Relaxed structures: Fr2NiO2

In Fr2NiO2, one O atom in 10 was replaced by N, F or Cl. All runs used one cell of 25 atoms, in which the atoms and the lattice relaxed.

Fr2NiO2 (I4/mmm), spin-polarized, relaxed in r2SCAN:
{"group": "I4/mmm", "cell": {"a": 4.494, "c": 13.831}, "sites": [["Fr", "4e", 0, 0, 0.3499], ["Ni", "2a", 0, 0, 0], ["O", "4e", 0, 0, 0.1217]]}

Fr2NiO2 (I4/mmm), spin-polarized, relaxed in PBEsol:
{"group": "I4/mmm", "cell": {"a": 4.438, "c": 13.609}, "sites": [["Fr", "4e", 0, 0, 0.3514], ["Ni", "2a", 0, 0, 0], ["O", "4e", 0, 0, 0.1235]]}

Fr2NiO2 (I4/mmm), spin-polarized, relaxed in r2SCAN+rVV10:
{"group": "I4/mmm", "cell": {"a": 4.434, "c": 13.732}, "sites": [["Fr", "4e", 0, 0, 0.3493], ["Ni", "2a", 0, 0, 0], ["O", "4e", 0, 0, 0.1225]]}

N substituting for O in Fr2NiO2 (I4/mmm), 1 in 10, spin-polarized, relaxed in PBEsol:
{"group": "I4", "cell": {"a": 9.914, "c": 13.676}, "sites": [["Fr", "2a", 0, 0, 0.5557], ["Fr", "2a", 0, 0, 0.8486], ["Fr", "8c", 0.1004, 0.3003, 0.0515], ["Fr", "8c", 0.1006, 0.3005, 0.3488], ["N", "2a", 0, 0, 0.3166], ["Ni", "2a", 0, 0, 0.1971], ["Ni", "8c", 0.0999, 0.3008, 0.7005], ["O", "2a", 0, 0, 0.0739], ["O", "8c", 0.0991, 0.3008, 0.8235], ["O", "8c", 0.1001, 0.3007, 0.5776]]}

N substituting for O in Fr2NiO2 (I4/mmm), 1 in 10, spin-polarized, relaxed in r2SCAN+rVV10:
{"group": "I4", "cell": {"a": 9.925, "c": 13.766}, "sites": [["Fr", "2a", 0, 0, 0.554], ["Fr", "2a", 0, 0, 0.8503], ["Fr", "8c", 0.1005, 0.3006, 0.0499], ["Fr", "8c", 0.1009, 0.3012, 0.3507], ["N", "2a", 0, 0, 0.315], ["Ni", "2a", 0, 0, 0.1966], ["Ni", "8c", 0.1001, 0.3007, 0.7006], ["O", "2a", 0, 0, 0.0742], ["O", "8c", 0.0994, 0.3007, 0.8228], ["O", "8c", 0.1002, 0.3004, 0.5784]]}

F substituting for O in Fr2NiO2 (I4/mmm), 1 in 10, spin-polarized, relaxed in r2SCAN:
{"group": "I4", "cell": {"a": 10.033, "c": 13.848}, "sites": [["F", "2a", 0, 0, 0.3298], ["Fr", "2a", 0, 0, 0.5546], ["Fr", "2a", 0, 0, 0.8524], ["Fr", "8c", 0.0992, 0.2981, 0.0502], ["Fr", "8c", 0.1017, 0.3029, 0.3496], ["Ni", "2a", 0, 0, 0.197], ["Ni", "8c", 0.1, 0.3003, 0.6992], ["O", "2a", 0, 0, 0.075], ["O", "8c", 0.0992, 0.2985, 0.5778], ["O", "8c", 0.1, 0.302, 0.8211]]}

F substituting for O in Fr2NiO2 (I4/mmm), 1 in 10, spin-polarized, relaxed in PBEsol:
{"group": "I4", "cell": {"a": 9.897, "c": 13.639}, "sites": [["F", "2a", 0, 0, 0.3301], ["Fr", "2a", 0, 0, 0.5567], ["Fr", "2a", 0, 0, 0.8507], ["Fr", "8c", 0.0996, 0.2989, 0.0515], ["Fr", "8c", 0.1022, 0.3043, 0.3482], ["Ni", "2a", 0, 0, 0.1967], ["Ni", "8c", 0.1005, 0.3005, 0.6994], ["O", "2a", 0, 0, 0.0735], ["O", "8c", 0.0994, 0.2988, 0.5761], ["O", "8c", 0.1004, 0.302, 0.8229]]}

F substituting for O in Fr2NiO2 (I4/mmm), 1 in 10, spin-polarized, relaxed in r2SCAN+rVV10:
{"group": "I4", "cell": {"a": 9.906, "c": 13.727}, "sites": [["F", "2a", 0, 0, 0.3309], ["Fr", "2a", 0, 0, 0.5541], ["Fr", "2a", 0, 0, 0.8524], ["Fr", "8c", 0.0992, 0.2983, 0.0498], ["Fr", "8c", 0.1016, 0.3025, 0.3499], ["Ni", "2a", 0, 0, 0.1972], ["Ni", "8c", 0.1, 0.3004, 0.6993], ["O", "2a", 0, 0, 0.0745], ["O", "8c", 0.0993, 0.2986, 0.5768], ["O", "8c", 0.0998, 0.3019, 0.822]]}

Cl substituting for O in Fr2NiO2 (I4/mmm), 1 in 10, spin-polarized, relaxed in r2SCAN:
{"group": "I4", "cell": {"a": 10.161, "c": 14.068}, "sites": [["Cl", "2a", 0, 0, 0.3233], ["Fr", "2a", 0, 0, 0.567], ["Fr", "2a", 0, 0, 0.8474], ["Fr", "8c", 0.104, 0.2999, 0.0523], ["Fr", "8c", 0.1092, 0.3215, 0.3546], ["Ni", "2a", 0, 0, 0.1725], ["Ni", "8c", 0.1067, 0.3027, 0.7008], ["O", "2a", 0, 0, 0.0518], ["O", "8c", 0.1013, 0.3017, 0.5811], ["O", "8c", 0.1103, 0.3018, 0.8206]]}

Cl substituting for O in Fr2NiO2 (I4/mmm), 1 in 10, spin-polarized, relaxed in PBEsol:
{"group": "I4", "cell": {"a": 10.013, "c": 13.861}, "sites": [["Cl", "2a", 0, 0, 0.3244], ["Fr", "2a", 0, 0, 0.5678], ["Fr", "2a", 0, 0, 0.8458], ["Fr", "8c", 0.1042, 0.3003, 0.0538], ["Fr", "8c", 0.1095, 0.3223, 0.3533], ["Ni", "2a", 0, 0, 0.1732], ["Ni", "8c", 0.1071, 0.3025, 0.7008], ["O", "2a", 0, 0, 0.0512], ["O", "8c", 0.1014, 0.3022, 0.5794], ["O", "8c", 0.1108, 0.3012, 0.8222]]}

Cl substituting for O in Fr2NiO2 (I4/mmm), 1 in 10, spin-polarized, relaxed in r2SCAN+rVV10:
{"group": "I4", "cell": {"a": 10.04, "c": 13.932}, "sites": [["Cl", "2a", 0, 0, 0.3228], ["Fr", "2a", 0, 0, 0.5657], ["Fr", "2a", 0, 0, 0.8455], ["Fr", "8c", 0.1041, 0.3001, 0.0527], ["Fr", "8c", 0.1095, 0.3212, 0.3552], ["Ni", "2a", 0, 0, 0.1715], ["Ni", "8c", 0.1067, 0.3029, 0.701], ["O", "2a", 0, 0, 0.0498], ["O", "8c", 0.1011, 0.301, 0.5803], ["O", "8c", 0.1102, 0.3025, 0.822]]}
